Crystal record: Mg2TlInH6 (P4/mmm)

Mg2TlInH6 was modelled from MgTlH3 (Pm-3m; itself a randomly generated crystal) by making a 1 + 1 superlattice of Tl and In (001) planes (on the ordered crystal's own axes).

Method
We optimised the atoms and lattice with plane-wave PBE in VASP, keeping the symmetry. We then ran r2SCAN (VASP) on the result. For comparison we relaxed it with the machine-learned potential MACE-MPA-0.

Computing times, on virtual CPUs of a shared server
Method | k-points | One run
PBE (VASP) | 7×7×3 | 69 s on 1 CPU
r2SCAN (VASP) | 7×7×3 | 4.4 min on 1 CPU
MACE-MPA-0 | n/a | under 1 s on 1 CPU
One run is the wall time to compute the 10-atom cell from scratch, at fixed geometry with those k-points, plus any analysis of its bands, orbitals and charges, which differs between methods.

Spin-orbit coupling is left out of the properties listed below, though the crystal holds Tl.

Structure
The crystal is tetragonal (P4/mmm). Its primitive cell in POSCAR format:
Mg2TlInH6
1.0
4.0167 0 0
0 4.0167 0
0 0 8.0396
H Mg In Tl
6 2 1 1
Direct
0.5 0 0.2463
0.5 0 0.7537
0 0.5 0.2463
0 0.5 0.7537
0.5 0.5 0
0.5 0.5 0.5
0.5 0.5 0.2474
0.5 0.5 0.7526
0 0 0
0 0 0.5

Mg has 6 H at 1.99 to 2.03 Å.

Stability
At 0 K, MACE-MPA-0 finds it unstable, with imaginary vibration at the zone centre (down to 31i cm⁻¹). In PBE it is unstable against its elements.

Properties
Method | Band gap (eV) | Formation energy (eV/atom) | Volume per atom (Å³) | Bulk modulus (GPa)
PBE | 0.09 | 0.097 | 12.97 | n/a
MACE-MPA-0 | n/a | 0.035 | 12.65 | 39
r2SCAN | 0.28 | n/a | n/a | n/a

The hybrid PBE0@PBE in the program GPAW has no result, as it needs a gap in the underlying bands, and they have none.